Relaxed structures: P-3m1 Mg3Sb2(10-11) on R-3m GaGeTe(0001)

3 cells of Mg3Sb2(10-11) on 8 of GaGeTe(0001), with [01-1-1] along [41-50]; the film is strained by +2.7% and −1.3% in the plane and −0.9% along its normal. The learned potential PET-MAD placed the film on the substrate, for up to three pairs of terminations. DFT then relaxed up to 6 Å on each side of the interface, with the rest of the substrate held and the rest of the film rigid, and the same atoms of each slab alone.

The interface (32 Ga, 32 Ge, 63 Mg, 42 Sb and 32 Te atoms), relaxed in r2SCAN+rVV10:
201
Lattice="-2.0269 10.5322 0 -10.1347 -3.5107 0 0 0 60.48" pbc="T T F"
Te -10.127 -3.508 7.671
Te -8.1 0.002 7.671
Te -4.046 0.002 7.671
Te -10.127 3.513 7.671
Te -6.073 3.513 7.671
Te -2.019 3.513 7.671
Te -8.1 7.024 7.671
Te -4.046 7.024 7.671
Ga -8.101 -2.338 8.927
Ga -10.128 1.173 8.927
Ga -6.074 1.173 8.927
Ga -2.021 1.173 8.927
Ga -8.101 4.684 8.927
Ga -4.047 4.684 8.927
Ga -6.074 8.194 8.927
Ga -2.021 8.194 8.927
Ge -8.107 -2.341 11.35
Ge -10.134 1.17 11.35
Ge -6.08 1.17 11.35
Ge -2.026 1.17 11.35
Ge -8.107 4.681 11.35
Ge -4.053 4.681 11.35
Ge -6.08 8.192 11.35
Ge -2.026 8.192 11.35
Ge -10.135 -1.17 12.163
Ge -6.081 -1.17 12.163
Ge -8.108 2.34 12.163
Ge -4.054 2.341 12.163
Ge -10.135 5.851 12.163
Ge -6.081 5.851 12.163
Ge -2.027 5.851 12.163
Ge -4.054 9.362 12.163
Ga -10.135 -1.17 14.587
Ga -6.081 -1.17 14.587
Ga -8.108 2.34 14.587
Ga -4.054 2.341 14.587
Ga -10.135 5.851 14.587
Ga -6.081 5.851 14.587
Ga -2.027 5.851 14.587
Ga -4.054 9.362 14.587
Te -8.108 0 15.847
Te -4.054 0 15.847
Te 0 0 15.847
Te -10.135 3.511 15.847
Te -6.081 3.511 15.847
Te -2.027 3.511 15.847
Te -8.108 7.021 15.847
Te -4.054 7.021 15.847
Te -10.135 -1.17 19.413
Te -6.081 -1.17 19.413
Te -8.108 2.34 19.413
Te -4.054 2.341 19.413
Te -10.135 5.851 19.413
Te -6.081 5.851 19.413
Te -2.027 5.851 19.413
Te -4.054 9.362 19.413
Ga -8.108 0 20.673
Ga -4.054 0 20.673
Ga 0 0 20.673
Ga -10.135 3.511 20.673
Ga -6.081 3.511 20.673
Ga -2.027 3.511 20.673
Ga -8.108 7.021 20.673
Ga -4.054 7.021 20.673
Ge -8.108 0 23.097
Ge -4.054 0 23.097
Ge 0 0 23.097
Ge -10.135 3.511 23.097
Ge -6.081 3.511 23.097
Ge -2.027 3.511 23.097
Ge -8.108 7.021 23.097
Ge -4.054 7.021 23.097
Ge -8.108 -2.344 23.901
Ge -10.136 1.178 23.9
Ge -6.079 1.165 23.915
Ge -2.02 1.181 23.886
Ge -8.108 4.682 23.908
Ge -4.06 4.672 23.882
Ge -6.071 8.186 23.876
Ge -2.023 8.189 23.882
Ga -8.096 -2.401 26.335
Ga -10.105 1.209 26.335
Ga -2.064 1.192 26.309
Ga -4.112 4.638 26.301
Ga -8.114 4.693 26.345
Ga -6.014 8.154 26.289
Ga -2.03 8.237 26.299
Ga -6.07 1.187 26.359
Te -6.027 -1.243 27.537
Te -2.107 5.859 27.522
Te -10.107 -1.133 27.576
Te -4.049 2.333 27.641
Te -8.093 2.361 27.635
Te -10.158 5.824 27.641
Te -6.078 5.848 27.617
Te -4.036 9.406 27.55
Mg -9.44 -0.016 30.482
Mg -3.219 5.95 30.512
Mg -7.392 8.354 30.516
Sb -6.68 0.266 31.093
Sb -10.579 2.516 31.086
Sb -4.615 8.347 31.079
Sb -4.564 3.699 31.63
Sb -8.662 6.064 31.631
Mg -3.574 0.811 31.721
Sb -0.573 1.297 31.735
Mg -7.636 3.108 31.719
Mg -11.648 5.476 31.718
Mg -7.94 -2.057 32.485
Mg -1.824 3.774 32.481
Mg -5.91 6.099 32.458
Mg -6.478 0.481 33.904
Mg -10.491 2.797 33.898
Mg -4.439 8.646 33.884
Sb -3.708 0.57 34.58
Sb -7.732 2.946 34.596
Sb -11.799 5.24 34.579
Mg -4.66 3.579 34.729
Mg -8.716 5.919 34.735
Mg -0.618 1.218 34.772
Sb -7.73 -1.736 35.294
Sb -1.645 4.113 35.291
Sb -5.703 6.452 35.287
Mg -4.974 -1.649 35.931
Mg -9.028 0.691 35.931
Mg -2.947 6.543 35.931
Mg -3.505 0.916 37.352
Mg -7.558 3.257 37.352
Mg -11.612 5.597 37.352
Sb -0.742 1.034 37.986
Sb -4.796 3.374 37.986
Sb -8.85 5.714 37.986
Mg -7.822 -1.894 38.357
Mg -1.741 3.957 38.357
Mg -5.795 6.297 38.357
Sb -4.772 -1.314 38.727
Sb -8.826 1.027 38.727
Sb -2.745 6.878 38.727
Mg -6.064 1.143 39.363
Mg -10.118 3.484 39.363
Mg -4.038 9.335 39.363
Mg -0.541 1.368 40.785
Mg -4.595 3.709 40.785
Mg -8.649 6.049 40.785
Sb -7.913 -2.025 41.419
Sb -1.832 3.826 41.419
Sb -5.886 6.167 41.419
Mg -4.858 -1.442 41.79
Mg -8.912 0.898 41.79
Mg -2.831 6.749 41.79
Sb -5.862 1.478 42.16
Sb -9.916 3.819 42.16
Sb -3.835 9.67 42.16
Mg -3.101 1.595 42.796
Mg -7.155 3.936 42.796
Mg -11.209 6.276 42.796
Mg -7.712 -1.69 44.217
Mg -1.631 4.161 44.217
Mg -5.685 6.501 44.217
Sb -4.95 -1.573 44.852
Sb -9.004 0.767 44.852
Sb -2.923 6.618 44.852
Mg -5.948 1.35 45.223
Mg -10.002 3.691 45.223
Mg -3.921 9.542 45.223
Sb -2.899 1.931 45.593
Sb -6.953 4.271 45.593
Sb -11.006 6.611 45.593
Mg -10.272 -1.464 46.229
Mg -4.191 4.388 46.229
Mg -8.245 6.728 46.229
Mg -4.749 -1.238 47.65
Mg -8.803 1.102 47.65
Mg -2.722 6.953 47.65
Sb -6.04 1.219 48.284
Sb -10.094 3.56 48.284
Sb -4.013 9.411 48.284
Mg -3.013 1.748 48.766
Mg -7.067 4.089 48.766
Mg -11.121 6.429 48.766
Sb -10.076 -1.109 48.993
Sb -3.996 4.742 48.993
Sb -8.05 7.083 48.993
Mg -7.303 -0.99 49.695
Mg -1.223 4.861 49.695
Mg -5.277 7.202 49.695
Mg -5.832 1.563 51.073
Mg -9.885 3.903 51.073
Mg -3.805 9.754 51.073
Mg -10.199 -1.333 51.841
Sb -3.078 1.655 51.848
Sb -7.131 3.995 51.848
Mg -4.118 4.518 51.841
Sb -11.185 6.336 51.848
Mg -8.172 6.859 51.841
Sb -7.16 -0.743 52.533
Sb -1.079 5.108 52.533
Sb -5.133 7.449 52.533
Mg -4.391 -0.624 52.851
Mg -8.444 1.716 52.851
Mg -2.364 7.567 52.851

The strained slab of P-3m1 Mg3Sb2(10-11) alone (63 Mg and 42 Sb atoms), relaxed in r2SCAN+rVV10:
105
Lattice="-2.0269 10.5322 0 -10.1347 -3.5107 0 0 0 35.84" pbc="T T F"
Mg -9.367 0.115 6.84
Mg -3.286 5.966 6.84
Mg -7.34 8.306 6.84
Sb -6.602 0.223 7.158
Sb -10.656 2.564 7.158
Sb -4.575 8.415 7.158
Sb -0.542 1.352 7.833
Sb -4.596 3.692 7.833
Sb -8.65 6.033 7.833
Mg -3.55 0.817 7.861
Mg -7.604 3.158 7.861
Mg -11.658 5.498 7.861
Mg -7.932 -2.084 8.63
Mg -1.851 3.767 8.63
Mg -5.905 6.107 8.63
Mg -6.456 0.472 9.994
Mg -10.51 2.812 9.994
Mg -4.429 8.663 9.994
Sb -3.693 0.578 10.707
Sb -7.747 2.918 10.707
Sb -11.801 5.259 10.707
Mg -0.607 1.237 10.927
Mg -4.661 3.577 10.927
Mg -8.714 5.918 10.927
Sb -7.718 -1.718 11.419
Sb -1.637 4.133 11.419
Sb -5.691 6.473 11.419
Mg -4.965 -1.633 12.049
Mg -9.018 0.708 12.049
Mg -2.938 6.559 12.049
Mg -3.495 0.933 13.47
Mg -7.549 3.273 13.47
Mg -11.603 5.614 13.47
Sb -0.733 1.05 14.104
Sb -4.787 3.39 14.104
Sb -8.84 5.731 14.104
Mg -7.812 -1.878 14.475
Mg -1.731 3.973 14.475
Mg -5.785 6.314 14.475
Sb -4.762 -1.297 14.845
Sb -8.816 1.043 14.845
Sb -2.735 6.894 14.845
Mg -6.055 1.16 15.482
Mg -10.109 3.5 15.482
Mg -4.028 9.351 15.482
Mg -0.532 1.385 16.902
Mg -4.585 3.725 16.902
Mg -8.639 6.066 16.902
Sb -7.904 -2.009 17.537
Sb -1.823 3.842 17.537
Sb -5.877 6.183 17.537
Mg -4.849 -1.426 17.908
Mg -8.902 0.915 17.908
Mg -2.822 6.766 17.908
Sb -5.853 1.495 18.278
Sb -9.907 3.836 18.278
Sb -3.826 9.687 18.278
Mg -3.091 1.612 18.914
Mg -7.145 3.952 18.914
Mg -11.199 6.293 18.914
Mg -7.703 -1.674 20.335
Mg -1.622 4.177 20.335
Mg -5.676 6.518 20.335
Sb -4.94 -1.557 20.97
Sb -8.994 0.784 20.97
Sb -2.913 6.635 20.97
Mg -5.939 1.366 21.341
Mg -9.993 3.707 21.341
Mg -3.912 9.558 21.341
Sb -2.889 1.947 21.711
Sb -6.943 4.287 21.711
Sb -10.997 6.628 21.711
Mg -10.263 -1.447 22.347
Mg -4.182 4.404 22.347
Mg -8.236 6.745 22.347
Mg -4.739 -1.222 23.768
Mg -8.793 1.119 23.768
Mg -2.712 6.97 23.768
Sb -6.031 1.236 24.402
Sb -10.085 3.576 24.402
Sb -4.004 9.427 24.402
Mg -3.003 1.765 24.884
Mg -7.057 4.105 24.884
Mg -11.111 6.446 24.884
Sb -10.067 -1.092 25.111
Sb -3.986 4.759 25.111
Sb -8.04 7.099 25.111
Mg -7.294 -0.973 25.813
Mg -1.213 4.878 25.813
Mg -5.267 7.218 25.813
Mg -5.822 1.579 27.191
Mg -9.876 3.92 27.191
Mg -3.795 9.771 27.191
Mg -10.189 -1.316 27.959
Sb -3.068 1.671 27.966
Sb -7.122 4.012 27.966
Mg -4.108 4.535 27.959
Sb -11.176 6.352 27.966
Mg -8.162 6.875 27.959
Sb -7.151 -0.727 28.651
Sb -1.07 5.125 28.651
Sb -5.124 7.465 28.651
Mg -4.381 -0.608 28.969
Mg -8.435 1.732 28.969
Mg -2.354 7.584 28.969
